Relaxed point defects in Ta9VO25 (I-4)

Each is one defect in a periodic cell, named by the atoms that it adds and removes. Nearby atoms may have rearranged, and its site needn't be the most stable one. Unless it was free, the lattice is the bulk crystal's, which may come from another functional.

Sb in place of one V atom (O75SbTa27V2, charge +4), loosely relaxed in r2SCAN:
105
Lattice="0 0 -11.4833 7.8671 -7.8671 -5.7416 -7.8671 -7.8671 -5.7416" pbc="T T T"
O 0.831 -13.904 -19.184
Ta 1.505 -12.212 -19.156
Ta -2.001 -10.788 -19.154
O -2.805 -12.413 -19.069
O -0.238 -11.35 -19.148
O 0.822 -8.988 -17.433
O 1.714 -11.702 -17.26
O 4.469 -10.616 -17.328
O -2.271 -10.279 -17.255
O -0.015 -15.692 -17.225
Ta 2.722 -9.76 -17.236
Ta -4.37 -9.41 -17.214
O -6.001 -8.606 -17.227
O 3.407 -8.063 -17.206
O 0.817 -13.9 -15.292
O -2.737 -12.338 -15.309
Ta 1.569 -12.242 -15.327
O -0.166 -11.285 -15.324
Ta -1.888 -10.655 -15.319
O 2.492 -10.163 -15.329
O -3.874 -9.66 -15.304
O -1.16 -8.702 -15.293
O 3.934 -6.131 -15.313
O -2.345 -5.626 -15.279
O 1.106 -6.987 -15.217
V 0.013 -7.95 -14.339
O 0.835 -9.118 -13.46
O -3.503 -7.637 -13.457
O 1.83 -11.796 -13.397
O -2.252 -10.286 -13.363
Ta 2.809 -9.803 -13.375
Ta -4.359 -9.436 -13.391
O -6.022 -8.684 -13.382
O 3.41 -8.063 -13.374
Ta -7.819 -7.866 -13.398
O 6.056 -7.111 -13.409
Ta 4.399 -6.392 -13.406
Ta -2.896 -5.913 -13.431
O 2.398 -5.356 -13.402
O -4.477 -5.002 -13.372
O -1.731 -4.044 -13.365
O 4.489 -10.615 -13.32
O -0.909 -6.928 -13.115
O 0.765 -13.89 -11.462
O -2.741 -12.412 -11.524
Ta 1.568 -12.253 -11.48
O -0.178 -11.293 -11.498
Ta -1.941 -10.773 -11.477
O 2.435 -10.153 -11.454
O -3.784 -9.548 -11.47
O 3.912 -6.095 -11.468
Ta 2.081 -5.089 -11.488
Ta -1.636 -3.419 -11.458
O 2.703 -3.323 -11.488
O -0.658 -1.914 -11.503
O 1.369 -7.004 -11.364
O -2.359 -5.742 -11.448
O 0.123 -4.749 -11.448
Sb -0.462 -6.723 -11.195
O -0.966 -8.724 -10.73
O -4.483 -4.98 -9.767
O 1.744 -11.688 -9.571
O 4.567 -10.697 -9.551
O -2.428 -10.525 -9.57
Ta 2.981 -9.847 -9.58
Ta -4.392 -9.478 -9.574
O -0.198 -9.064 -9.558
O -6.04 -8.695 -9.598
O 3.44 -8.069 -9.566
Ta -7.832 -7.859 -9.572
O 6.049 -7.107 -9.555
O -1.831 -3.871 -9.56
O -0.024 -0.039 -9.571
Ta 4.427 -6.3 -9.537
O 2.417 -5.274 -9.535
O -3.519 -7.665 -9.43
O -0.968 -6.413 -9.405
Ta -2.907 -5.946 -9.4
O -0.954 -8.823 -8.273
O 2.437 -10.14 -7.722
O 1.298 -6.991 -7.709
Ta 1.943 -5.014 -7.655
O 0.211 -4.392 -7.662
O -3.853 -9.641 -7.645
O 3.935 -6.118 -7.647
O -2.666 -5.425 -7.588
Ta -1.551 -3.449 -7.631
O -0.769 -1.82 -7.609
O 2.864 -3.376 -7.549
V 0.068 -7.856 -6.985
O -0.951 -6.834 -6.115
Ta 4.406 -6.375 -5.754
Ta -7.828 -7.867 -5.744
O -3.469 -7.654 -5.7
O 6.028 -7.183 -5.749
Ta -2.81 -5.946 -5.686
O 2.349 -5.42 -5.744
O -1.709 -4.002 -5.701
O -4.477 -5.069 -5.604
O 2.789 -3.406 -3.853
Ta 1.976 -5.119 -3.843
O 0.255 -4.439 -3.789
Ta -1.425 -3.515 -3.801
O -0.741 -1.843 -3.816
O -0.004 -0.002 -1.912

Sb in place of one V atom (O75SbTa27V2, charge -2), loosely relaxed in r2SCAN:
105
Lattice="0 0 -11.4833 7.8671 -7.8671 -5.7416 -7.8671 -7.8671 -5.7416" pbc="T T T"
Ta -1.849 -10.648 -19.168
O 0.805 -13.925 -19.097
O -2.752 -12.329 -19.136
Ta 1.639 -12.283 -19.122
O -0.165 -11.362 -19.141
O 0.888 -9.036 -17.281
O 1.754 -11.758 -17.211
O 4.47 -10.628 -17.233
O -2.292 -10.337 -17.245
Ta 2.782 -9.729 -17.203
Ta -4.411 -9.532 -17.244
O -6.048 -8.695 -17.239
O 3.476 -8.039 -17.227
O 0.782 -13.909 -15.296
O -2.754 -12.349 -15.334
Ta 1.607 -12.258 -15.298
O -0.187 -11.313 -15.307
Ta -1.882 -10.637 -15.33
O 2.497 -10.169 -15.297
O -3.901 -9.65 -15.322
O 3.905 -6.097 -15.32
O -2.484 -5.574 -15.298
O -1.152 -8.738 -15.238
O 1.151 -7.001 -15.243
V 0.002 -7.87 -14.306
O 1.773 -11.753 -13.389
O 4.475 -10.591 -13.376
O -2.361 -10.411 -13.42
Ta 2.77 -9.732 -13.364
Ta -4.392 -9.496 -13.405
O 0.874 -9.031 -13.389
O -6.038 -8.677 -13.415
O 3.466 -8.027 -13.385
O -3.457 -7.715 -13.389
O 6.048 -7.064 -13.412
O -0.861 -6.704 -13.387
Ta 4.399 -6.25 -13.405
Ta -2.76 -6.012 -13.365
O 2.357 -5.342 -13.418
O -4.462 -5.144 -13.372
O -1.763 -3.991 -13.389
O 0.821 -13.934 -11.511
O -2.823 -12.32 -11.492
Ta 1.629 -12.281 -11.47
O -0.173 -11.387 -11.487
Ta -1.823 -10.582 -11.51
O 2.564 -10.243 -11.489
O -3.929 -9.652 -11.493
O -1.247 -8.782 -11.516
O -7.86 -7.872 -11.48
O 1.259 -6.968 -11.487
O 3.934 -6.09 -11.493
O -2.547 -5.508 -11.486
Ta 1.83 -5.165 -11.509
O 0.175 -4.368 -11.483
Ta -1.622 -3.459 -11.469
O 2.821 -3.423 -11.497
O -0.814 -1.809 -11.51
Sb -0.005 -7.877 -10.218
O 1.837 -11.923 -9.555
O 4.5 -10.723 -9.577
O -2.317 -10.394 -9.576
Ta -4.383 -9.479 -9.582
O -6.026 -8.659 -9.565
O 3.424 -8.039 -9.57
O -3.419 -7.707 -9.573
O 6.029 -7.094 -9.566
Ta 4.389 -6.264 -9.583
O 2.332 -5.342 -9.574
O -4.499 -5.018 -9.584
O -1.83 -3.815 -9.556
O 0.002 -0.01 -9.569
Ta 2.793 -9.776 -9.536
O 0.959 -9.526 -9.55
O -0.959 -6.221 -9.504
Ta -2.788 -5.968 -9.537
O -3.879 -9.646 -7.673
O -1.102 -8.726 -7.713
O 1.118 -7.028 -7.726
O 3.887 -6.096 -7.673
Ta 1.854 -5.099 -7.685
O 0.168 -4.391 -7.655
Ta 0.005 -0.005 -7.653
O 2.591 -10.264 -7.622
O -2.603 -5.466 -7.619
Ta -1.63 -3.461 -7.639
O 2.75 -3.413 -7.65
O -0.791 -1.821 -7.609
V 0.006 -7.871 -6.702
O -3.46 -7.709 -5.751
O 6.058 -7.044 -5.757
O -0.876 -6.695 -5.814
Ta 4.417 -6.211 -5.761
O 2.295 -5.415 -5.762
Ta -7.863 -7.869 -5.746
Ta -2.776 -6.013 -5.723
O -4.469 -5.125 -5.737
O -1.752 -3.982 -5.727
Ta 1.888 -5.105 -3.847
O 0.197 -4.419 -3.826
Ta -1.604 -3.487 -3.815
O 2.775 -3.402 -3.846
O -0.783 -1.835 -3.818
Ta 0.001 -0.005 -3.825
O 0.004 -0.01 -1.917

Sb in place of one V atom (O75SbTa27V2, charge -1, atomic moments summing to 0.9 μB), loosely relaxed in r2SCAN:
105
Lattice="0 0 -11.4833 7.8671 -7.8671 -5.7416 -7.8671 -7.8671 -5.7416" pbc="T T T"
Ta -1.841 -10.618 -19.173
O 0.821 -13.926 -19.126
O -2.787 -12.326 -19.109
Ta 1.631 -12.277 -19.131
O -0.17 -11.37 -19.148
O 0.913 -9.096 -17.348
O 1.768 -11.779 -17.22
O 4.466 -10.662 -17.23
O -2.308 -10.345 -17.236
Ta 2.75 -9.728 -17.203
Ta -4.399 -9.492 -17.237
O -6.046 -8.687 -17.228
O 3.484 -8.049 -17.215
O 0.771 -13.898 -15.292
O -2.737 -12.338 -15.302
Ta 1.582 -12.251 -15.301
O -0.179 -11.3 -15.333
Ta -1.882 -10.621 -15.338
O 2.495 -10.183 -15.299
O -3.891 -9.655 -15.317
O -1.153 -8.73 -15.285
O -7.862 -7.869 -15.31
O 1.159 -7.017 -15.284
O 3.898 -6.089 -15.316
O -2.486 -5.56 -15.299
V 0.003 -7.872 -14.343
O 1.762 -11.754 -13.394
O 4.459 -10.62 -13.391
O -2.317 -10.362 -13.4
Ta 2.774 -9.724 -13.372
Ta -4.408 -9.514 -13.397
O 0.86 -9.021 -13.401
O -6.047 -8.689 -13.409
O 3.467 -8.033 -13.393
O -3.459 -7.712 -13.391
O 6.053 -7.056 -13.406
O -0.855 -6.723 -13.402
Ta 4.415 -6.228 -13.397
Ta -2.77 -6.018 -13.371
O 2.325 -5.382 -13.399
O -4.456 -5.128 -13.4
O -1.756 -3.989 -13.393
O 0.814 -13.92 -11.484
O -2.789 -12.339 -11.484
Ta 1.644 -12.28 -11.474
O -0.177 -11.344 -11.483
Ta -1.863 -10.648 -11.506
O 2.509 -10.19 -11.473
O -3.917 -9.648 -11.482
O -7.861 -7.871 -11.479
O 3.924 -6.098 -11.481
O -2.507 -5.552 -11.475
Ta 1.869 -5.096 -11.504
O 0.183 -4.401 -11.476
Ta -1.639 -3.464 -11.474
O 2.797 -3.407 -11.486
O -0.807 -1.824 -11.485
Ta 0.003 -0.005 -11.48
O -1.268 -8.753 -11.386
O 1.278 -6.995 -11.393
Sb 0.006 -7.872 -10.33
O 1.802 -11.804 -9.563
O 4.512 -10.668 -9.591
O -2.365 -10.433 -9.576
Ta -4.401 -9.5 -9.576
O -6.031 -8.656 -9.572
O 3.469 -8.051 -9.55
O -3.459 -7.695 -9.553
O 6.039 -7.088 -9.572
Ta 4.407 -6.246 -9.576
O 2.369 -5.315 -9.575
O -4.505 -5.077 -9.595
O -1.798 -3.939 -9.561
Ta 2.836 -9.77 -9.538
O 0.906 -9.246 -9.462
O -0.896 -6.49 -9.479
Ta -2.828 -5.976 -9.536
O 2.59 -10.257 -7.651
O -3.906 -9.646 -7.662
O -1.179 -8.767 -7.743
O 1.176 -6.972 -7.74
O 3.911 -6.1 -7.662
O -2.58 -5.492 -7.652
Ta 1.847 -5.123 -7.687
O 0.177 -4.367 -7.657
Ta 0.002 -0.005 -7.654
Ta -1.626 -3.465 -7.648
O 2.795 -3.418 -7.628
O -0.82 -1.815 -7.646
V 0.001 -7.872 -6.74
O -0.906 -6.649 -5.859
Ta 4.405 -6.252 -5.754
O 2.314 -5.4 -5.752
O -4.46 -5.081 -5.751
O -3.478 -7.695 -5.732
O 6.051 -7.06 -5.746
Ta -2.744 -6.016 -5.718
O -1.763 -3.967 -5.736
Ta 1.889 -5.124 -3.853
O 0.185 -4.447 -3.843
Ta -1.575 -3.496 -3.819
O 2.742 -3.407 -3.822
O -0.764 -1.847 -3.813
Ta 0.003 -0.006 -3.824
O 0.006 -0.005 -1.913

Sb in place of one V atom (O75SbTa27V2, charge +1, atomic moments summing to 0.8 μB), loosely relaxed in r2SCAN:
105
Lattice="0 0 -11.4833 7.8671 -7.8671 -5.7416 -7.8671 -7.8671 -5.7416" pbc="T T T"
Ta 1.529 -12.239 -19.176
Ta -0.001 -15.728 -19.123
O 0.794 -13.907 -19.144
O -2.793 -12.311 -19.148
O -0.216 -11.342 -19.13
Ta -1.904 -10.616 -19.127
O 1.744 -11.734 -17.253
O 4.428 -10.671 -17.303
O 0.885 -8.974 -17.302
O -2.331 -10.376 -17.192
Ta 2.736 -9.784 -17.239
Ta -4.388 -9.476 -17.185
O -6.053 -8.723 -17.193
O 3.484 -8.09 -17.218
Ta -7.85 -7.873 -17.211
Ta -0.004 -15.717 -15.296
O 0.791 -13.896 -15.288
Ta 1.596 -12.251 -15.321
O -0.174 -11.292 -15.335
Ta -1.882 -10.641 -15.283
O 2.469 -10.154 -15.324
O -3.873 -9.635 -15.254
O -1.182 -8.704 -15.339
O 7.841 -7.89 -15.299
O 1.16 -6.96 -15.309
O 3.886 -6.105 -15.312
O -2.446 -5.565 -15.308
O -2.76 -12.318 -15.202
V 0.008 -7.869 -14.455
O 0.807 -8.986 -13.458
O 1.788 -11.757 -13.421
O 4.453 -10.607 -13.388
Ta 2.785 -9.731 -13.391
O -6.032 -8.658 -13.355
O 3.436 -8.02 -13.375
O -3.46 -7.654 -13.38
O 6.041 -7.047 -13.397
Ta 4.402 -6.238 -13.395
Ta -2.875 -5.919 -13.411
O 2.337 -5.308 -13.409
O -4.504 -5.051 -13.407
O -1.792 -3.971 -13.413
O -2.207 -10.272 -13.305
Ta -4.389 -9.465 -13.347
O -0.839 -6.762 -13.327
O -0.264 -11.682 -11.588
O 0.954 -14.02 -11.501
O -2.894 -12.339 -11.458
Ta 1.64 -12.319 -11.511
O 2.423 -10.185 -11.51
O -3.788 -9.572 -11.452
O 7.841 -7.848 -11.471
O 3.931 -6.048 -11.473
O -2.483 -5.57 -11.508
Ta 1.898 -5.067 -11.492
O 0.156 -4.44 -11.508
Ta -1.629 -3.455 -11.487
O -0.82 -1.828 -11.485
Ta -1.883 -10.836 -11.44
O 1.352 -6.95 -11.399
O 2.82 -3.386 -11.448
Sb -0.458 -7.419 -11.261
O -0.096 -9.347 -10.778
O -4.477 -5.022 -9.658
O 1.763 -11.846 -9.604
O 4.424 -10.657 -9.62
O -2.325 -10.364 -9.56
Ta 2.75 -9.73 -9.602
Ta -4.392 -9.447 -9.554
O 0.699 -9.368 -9.574
O -6.052 -8.667 -9.577
O 3.407 -8.021 -9.572
O 6.026 -7.059 -9.558
O -0.92 -6.542 -9.629
Ta 4.388 -6.248 -9.559
O -1.823 -3.905 -9.576
O -3.485 -7.654 -9.532
Ta -2.802 -5.949 -9.506
O 2.369 -5.276 -9.546
O 2.425 -10.169 -7.713
O 1.146 -6.967 -7.699
Ta 1.87 -5.074 -7.671
O 0.179 -4.355 -7.686
O -3.905 -9.625 -7.639
O -1.191 -8.729 -7.623
O 7.838 -7.894 -7.645
O 3.884 -6.116 -7.638
O -2.511 -5.506 -7.648
Ta -1.605 -3.445 -7.65
O 2.814 -3.384 -7.557
O -0.812 -1.805 -7.628
V 0.001 -7.841 -6.767
O -0.853 -6.676 -5.831
O -4.413 -5.063 -5.772
O -3.464 -7.681 -5.711
O 6.066 -7.007 -5.729
Ta 4.356 -6.355 -5.735
Ta -2.749 -6 -5.722
O 2.305 -5.394 -5.742
O -1.763 -3.955 -5.744
O 2.794 -3.374 -3.875
Ta 1.881 -5.044 -3.848
O 0.176 -4.365 -3.829
Ta -1.623 -3.439 -3.837
O -0.833 -1.8 -3.829

Sb in place of one V atom (O75SbTa27V2, charge +3, atomic moments summing to 0.8 μB), loosely relaxed in r2SCAN:
105
Lattice="0 0 -11.4833 7.8671 -7.8671 -5.7416 -7.8671 -7.8671 -5.7416" pbc="T T T"
O 0.845 -13.91 -19.179
Ta 1.508 -12.209 -19.155
O -0.224 -11.348 -19.153
Ta -1.927 -10.631 -19.151
O -2.778 -12.334 -19.136
O 1.726 -11.712 -17.254
O 4.465 -10.647 -17.322
O 0.886 -8.963 -17.258
O -0.03 -15.702 -17.221
O -2.355 -10.379 -17.212
Ta 2.709 -9.757 -17.225
Ta -4.371 -9.42 -17.207
O -5.992 -8.586 -17.209
O 3.475 -8.089 -17.206
O 0.815 -13.9 -15.28
Ta 1.585 -12.24 -15.315
O -0.169 -11.301 -15.336
Ta -1.898 -10.681 -15.313
O 2.519 -10.172 -15.314
O -3.888 -9.672 -15.291
O -1.169 -8.723 -15.315
O 3.921 -6.128 -15.323
O -2.399 -5.591 -15.277
O -2.74 -12.365 -15.242
O 1.124 -6.979 -15.217
V 0.012 -7.952 -14.382
O 0.84 -9.103 -13.485
O -3.538 -7.653 -13.462
O 1.83 -11.789 -13.404
O -2.269 -10.296 -13.362
Ta 2.826 -9.739 -13.377
Ta -4.394 -9.504 -13.382
O -6.04 -8.707 -13.369
O 3.46 -8.024 -13.366
Ta -7.823 -7.863 -13.395
O 6.079 -7.059 -13.415
Ta 4.448 -6.272 -13.422
Ta -2.925 -5.939 -13.444
O 2.413 -5.307 -13.417
O -4.484 -4.99 -13.368
O -1.74 -4.033 -13.373
O 4.477 -10.625 -13.339
O -0.911 -6.885 -13.204
O 0.805 -13.908 -11.47
O -2.798 -12.391 -11.496
Ta 1.598 -12.262 -11.495
O -0.202 -11.38 -11.548
Ta -1.936 -10.781 -11.484
O 2.432 -10.148 -11.468
O -3.793 -9.559 -11.475
O 1.38 -6.977 -11.465
O 3.936 -6.043 -11.474
O -2.362 -5.749 -11.478
Ta 2.089 -5.083 -11.497
O 0.12 -4.741 -11.467
Ta -1.645 -3.423 -11.467
O 2.639 -3.298 -11.465
O -0.676 -1.906 -11.493
Sb -0.452 -6.704 -11.285
O -0.794 -8.78 -11.082
O 0.068 -9.092 -10.061
O -4.475 -5.008 -9.756
O 1.745 -11.693 -9.579
O -2.355 -10.393 -9.578
Ta 2.937 -9.832 -9.581
Ta -4.395 -9.478 -9.572
O -6.051 -8.704 -9.606
O 3.398 -8.053 -9.59
Ta -7.834 -7.853 -9.567
O -1.827 -3.912 -9.567
O -0.026 -0.046 -9.568
O 4.539 -10.656 -9.54
O 6.033 -7.126 -9.549
O -0.979 -6.529 -9.494
Ta 4.413 -6.311 -9.533
O 2.399 -5.304 -9.545
O -3.536 -7.671 -9.447
Ta -2.881 -5.968 -9.412
O 2.408 -10.125 -7.713
O -1.116 -8.777 -7.668
O 1.172 -7.007 -7.7
Ta 1.878 -5.108 -7.666
O 0.184 -4.396 -7.674
O -3.908 -9.657 -7.645
O 3.908 -6.15 -7.646
O -2.604 -5.469 -7.597
Ta -1.57 -3.445 -7.635
O 2.82 -3.423 -7.557
O -0.793 -1.811 -7.623
V 0.005 -7.844 -6.763
O -0.88 -6.678 -5.872
Ta 4.4 -6.373 -5.755
Ta -7.823 -7.863 -5.738
O -3.435 -7.674 -5.713
O 6.056 -7.121 -5.75
Ta -2.775 -5.968 -5.689
O 2.33 -5.443 -5.748
O -1.737 -3.961 -5.704
O -4.461 -5.068 -5.641
Ta 1.962 -5.106 -3.855
O 2.81 -3.411 -3.899
O 0.242 -4.422 -3.799
Ta -1.454 -3.502 -3.801
O -0.755 -1.838 -3.81
O -0.005 -0.026 -1.909

Sn in place of one V atom (O75SnTa27V2, charge -1), loosely relaxed in r2SCAN:
105
Lattice="0 0 -11.4833 7.8671 -7.8671 -5.7416 -7.8671 -7.8671 -5.7416" pbc="T T T"
O -0.168 -11.342 -19.155
Ta -1.862 -10.643 -19.172
O 0.808 -13.916 -19.119
O -2.755 -12.329 -19.14
Ta 1.623 -12.271 -19.128
O 0.869 -9.014 -17.302
O 1.762 -11.759 -17.218
O 4.46 -10.633 -17.214
O -2.298 -10.341 -17.24
Ta 2.769 -9.735 -17.2
Ta -4.402 -9.497 -17.238
O -6.047 -8.678 -17.237
O 3.46 -8.044 -17.22
O 0.809 -13.914 -15.301
O -2.766 -12.329 -15.319
Ta 1.63 -12.27 -15.3
O -0.177 -11.33 -15.319
Ta -1.868 -10.639 -15.338
O 2.47 -10.165 -15.297
O -3.892 -9.629 -15.32
O 3.891 -6.106 -15.319
O -2.473 -5.57 -15.298
O -1.147 -8.739 -15.235
O 1.147 -6.999 -15.234
V 0 -7.868 -14.302
O 1.775 -11.76 -13.388
O 4.461 -10.624 -13.396
O -2.365 -10.42 -13.421
Ta 2.775 -9.729 -13.366
Ta -4.403 -9.491 -13.41
O 0.865 -9.02 -13.362
O -6.049 -8.678 -13.419
O 3.475 -8.036 -13.385
O -3.474 -7.7 -13.386
O 6.049 -7.058 -13.418
O -0.865 -6.715 -13.365
Ta 4.403 -6.244 -13.41
Ta -2.775 -6.005 -13.366
O 2.364 -5.316 -13.42
O -4.462 -5.112 -13.398
O -1.776 -3.975 -13.387
O 0.811 -13.916 -11.485
O -2.823 -12.336 -11.465
Ta 1.623 -12.27 -11.471
O -0.178 -11.351 -11.491
Ta -1.867 -10.629 -11.521
O 2.52 -10.207 -11.48
O -3.951 -9.664 -11.494
O -1.367 -8.789 -11.533
O 1.366 -6.948 -11.533
O 3.951 -6.072 -11.494
O -2.52 -5.528 -11.48
Ta 1.865 -5.108 -11.52
O 0.177 -4.385 -11.485
Ta -1.623 -3.465 -11.471
O 2.822 -3.4 -11.468
O -0.812 -1.819 -11.487
Sn 0 -7.869 -10.531
O 1.797 -11.817 -9.56
O 4.469 -10.687 -9.585
O -2.339 -10.388 -9.575
Ta -4.402 -9.489 -9.583
O -6.049 -8.68 -9.567
O 3.482 -8.045 -9.566
O -3.482 -7.69 -9.568
O 6.049 -7.055 -9.567
Ta 4.402 -6.246 -9.583
O 2.338 -5.348 -9.574
O -4.468 -5.047 -9.589
O -1.796 -3.917 -9.559
O -0.001 -0.001 -9.571
Ta 2.759 -9.733 -9.534
O 0.92 -9.231 -9.522
O -0.92 -6.502 -9.527
Ta -2.759 -6.002 -9.534
O -3.893 -9.643 -7.667
O -1.154 -8.733 -7.689
O -7.866 -7.866 -7.656
O 1.152 -7.001 -7.689
O 3.891 -6.093 -7.666
Ta 1.862 -5.092 -7.688
O 0.167 -4.394 -7.667
O 2.755 -3.406 -7.657
Ta 0 -0.001 -7.656
O 2.551 -10.231 -7.634
O -2.551 -5.504 -7.634
Ta -1.623 -3.464 -7.643
O -0.809 -1.819 -7.636
V -0.001 -7.867 -6.753
O 6.046 -7.058 -5.754
O -0.869 -6.719 -5.819
Ta 4.401 -6.239 -5.754
O 2.297 -5.396 -5.756
O -3.46 -7.692 -5.739
Ta -2.771 -6 -5.717
O -4.462 -5.103 -5.735
O -1.762 -3.976 -5.734
O 0.001 -0.001 -5.741
Ta 1.868 -5.096 -3.853
O 0.176 -4.408 -3.83
Ta -1.629 -3.464 -3.816
O 2.765 -3.406 -3.838
O -0.808 -1.821 -3.817
Ta 0 0 -3.827
Ta 0 -0.001 -0.002

Sn in place of one V atom (O75SnTa27V2, charge +1), loosely relaxed in r2SCAN:
105
Lattice="0 0 -11.4833 7.8671 -7.8671 -5.7416 -7.8671 -7.8671 -5.7416" pbc="T T T"
O 0.822 -13.916 -19.166
O -2.764 -12.314 -19.177
Ta 1.539 -12.235 -19.189
O -0.207 -11.341 -19.16
Ta -1.9 -10.619 -19.14
O 1.741 -11.733 -17.274
O 4.453 -10.65 -17.327
Ta 2.744 -9.773 -17.258
O 0.902 -8.942 -17.251
O -2.314 -10.365 -17.194
Ta -4.366 -9.442 -17.193
O -6.039 -8.721 -17.21
O 3.494 -8.089 -17.227
Ta -7.847 -7.884 -17.22
Ta 0.001 -15.724 -15.305
O 0.756 -13.889 -15.31
Ta 1.573 -12.247 -15.337
O -0.176 -11.264 -15.343
Ta -1.897 -10.646 -15.287
O 2.509 -10.183 -15.345
O -3.875 -9.636 -15.254
O -1.219 -8.677 -15.262
O 3.865 -6.12 -15.322
O -2.382 -5.605 -15.256
O -2.756 -12.324 -15.188
O 1.012 -6.881 -15.142
V -0.052 -7.907 -14.304
O 0.85 -9.089 -13.522
O 1.785 -11.793 -13.425
O 4.471 -10.635 -13.381
Ta 2.82 -9.744 -13.42
O 3.473 -8.034 -13.407
Ta -7.862 -7.865 -13.391
O -3.539 -7.645 -13.39
O 6.057 -7.04 -13.434
Ta 4.416 -6.238 -13.414
Ta -2.878 -5.939 -13.359
O 2.4 -5.22 -13.437
O -4.488 -5.029 -13.444
O -1.766 -3.999 -13.395
O -2.218 -10.287 -13.305
Ta -4.394 -9.479 -13.345
O -6.05 -8.697 -13.346
O -0.939 -6.998 -13
O -0.278 -11.742 -11.552
O 1.619 -6.943 -11.596
O 0.985 -14.044 -11.498
Ta 1.632 -12.325 -11.525
O 2.432 -10.206 -11.544
O -3.79 -9.565 -11.458
O 7.815 -7.844 -11.478
O 4.013 -6.013 -11.484
O -2.554 -5.525 -11.47
Ta 1.956 -5.027 -11.52
O 0.161 -4.537 -11.477
Ta -1.628 -3.473 -11.468
O -0.767 -1.869 -11.492
O -2.905 -12.341 -11.444
Ta -1.87 -10.827 -11.449
O 2.867 -3.365 -11.448
Sn -0.176 -7.316 -11.085
O -0.337 -9.3 -11.046
O 0.608 -9.101 -9.873
O -4.515 -5.021 -9.652
O 1.722 -11.765 -9.617
O 4.396 -10.629 -9.608
O -2.327 -10.357 -9.564
Ta 2.719 -9.74 -9.636
Ta -4.394 -9.456 -9.565
O -6.069 -8.687 -9.586
O 3.365 -8.025 -9.584
O -1.007 -6.548 -9.559
Ta 4.389 -6.263 -9.565
O 2.358 -5.296 -9.562
O -1.82 -3.899 -9.557
O -0.024 -0.045 -9.565
O -3.54 -7.648 -9.52
O 6.011 -7.082 -9.547
Ta -2.846 -5.951 -9.49
O 2.382 -10.134 -7.733
O 7.833 -7.888 -7.651
O 1.156 -6.998 -7.727
Ta 1.881 -5.094 -7.671
O 0.183 -4.382 -7.673
O -3.894 -9.625 -7.645
O -1.144 -8.746 -7.617
O 3.88 -6.119 -7.64
O -2.556 -5.491 -7.621
Ta -1.587 -3.459 -7.632
O 2.814 -3.408 -7.558
O -0.809 -1.813 -7.618
V 0.016 -7.836 -6.75
O -0.842 -6.657 -5.846
O -3.44 -7.672 -5.705
O 6.074 -7.017 -5.725
Ta 4.371 -6.341 -5.737
Ta -2.737 -5.98 -5.688
O 2.273 -5.439 -5.738
O -4.409 -5.059 -5.68
O -1.77 -3.958 -5.714
Ta 1.868 -5.036 -3.852
O 2.796 -3.371 -3.914
O 0.184 -4.297 -3.831
Ta -1.634 -3.437 -3.809
O -0.871 -1.79 -3.813

Sn in place of one V atom (O75SnTa27V2, charge +3), loosely relaxed in r2SCAN:
105
Lattice="0 0 -11.4833 7.8671 -7.8671 -5.7416 -7.8671 -7.8671 -5.7416" pbc="T T T"
O 0.036 -15.669 -21.059
O -0.204 -11.286 -19.162
Ta -1.974 -10.764 -19.168
O 0.756 -13.872 -19.147
O -2.798 -12.395 -19.079
Ta 1.554 -12.25 -19.13
O -2.305 -10.255 -17.282
Ta -4.462 -9.518 -17.259
O 0.841 -9.048 -17.312
O -6.085 -8.677 -17.258
O 0.035 -15.691 -17.229
O 1.715 -11.749 -17.217
O 4.463 -10.672 -17.183
Ta 2.827 -9.739 -17.207
O 3.447 -8.033 -17.203
Ta 7.84 -7.881 -17.23
O -2.743 -12.335 -15.41
O 1.145 -6.945 -15.42
O 0.656 -13.835 -15.319
Ta 1.405 -12.195 -15.318
O -0.236 -11.214 -15.282
Ta -1.982 -10.589 -15.348
O 2.459 -10.165 -15.315
O -3.918 -9.608 -15.34
O -1.192 -8.701 -15.305
O 3.9 -6.079 -15.285
O -2.517 -5.527 -15.342
V -0.024 -7.766 -14.494
Ta 2.88 -9.837 -13.461
O 3.478 -8.104 -13.466
O -0.843 -6.649 -13.526
O 0.03 -15.649 -13.402
O 1.737 -11.691 -13.383
O 4.485 -10.717 -13.354
O -2.412 -10.395 -13.436
Ta -4.411 -9.389 -13.42
O 0.877 -8.921 -13.442
O -6.05 -8.605 -13.414
Ta 7.847 -7.861 -13.404
O -3.446 -7.655 -13.406
O 6.022 -7.101 -13.387
Ta 4.361 -6.346 -13.368
Ta -2.812 -5.944 -13.401
O 2.323 -5.424 -13.381
O -4.486 -5.065 -13.394
O -1.787 -3.952 -13.418
O 0.677 -13.822 -11.466
Ta 1.533 -12.25 -11.472
O -0.125 -11.021 -11.517
Ta -1.998 -10.581 -11.508
O -3.947 -9.643 -11.48
O -1.452 -8.708 -11.48
Sn 0.469 -8.73 -11.465
O 3.883 -6.173 -11.468
O -2.453 -5.567 -11.474
Ta 1.843 -5.173 -11.469
O 0.179 -4.368 -11.477
Ta -1.573 -3.479 -11.504
O 2.802 -3.424 -11.512
O -0.825 -1.815 -11.488
O -2.627 -12.388 -11.447
O 2.308 -9.895 -11.441
O 1.18 -6.931 -11.287
O 4.546 -10.61 -9.666
O 1.788 -11.7 -9.58
O -2.39 -10.414 -9.559
Ta -4.396 -9.387 -9.562
O -6.007 -8.538 -9.56
Ta 7.844 -7.871 -9.572
O -3.365 -7.645 -9.575
O 5.995 -7.144 -9.572
Ta 4.406 -6.248 -9.563
Ta -2.992 -5.851 -9.587
O -4.614 -5.084 -9.561
O -1.785 -4.025 -9.577
Ta 2.939 -9.792 -9.473
O 3.372 -8.021 -9.45
O 2.382 -5.307 -9.537
O 0.628 -9.28 -9.438
O -0.112 -8.203 -8.82
O -1.166 -8.659 -7.855
O -3.858 -9.586 -7.664
O -2.471 -5.582 -7.708
Ta 1.986 -5.005 -7.653
O 0.213 -4.436 -7.71
Ta -1.498 -3.521 -7.664
O -0.792 -1.839 -7.685
O 2.538 -10.189 -7.631
O 3.952 -6.022 -7.642
O 2.77 -3.307 -7.64
O 1.372 -6.875 -7.331
V 0.103 -7.813 -6.712
O -0.942 -6.802 -5.847
Ta -2.859 -5.978 -5.757
O -4.511 -4.995 -5.798
O -1.722 -3.992 -5.768
O -3.562 -7.638 -5.746
O 6.012 -7.138 -5.735
Ta 4.422 -6.244 -5.724
O 2.466 -5.203 -5.701
Ta -1.479 -3.525 -3.856
Ta 1.977 -5.032 -3.82
O 0.213 -4.431 -3.839
O -0.732 -1.852 -3.83
O 2.735 -3.308 -3.719
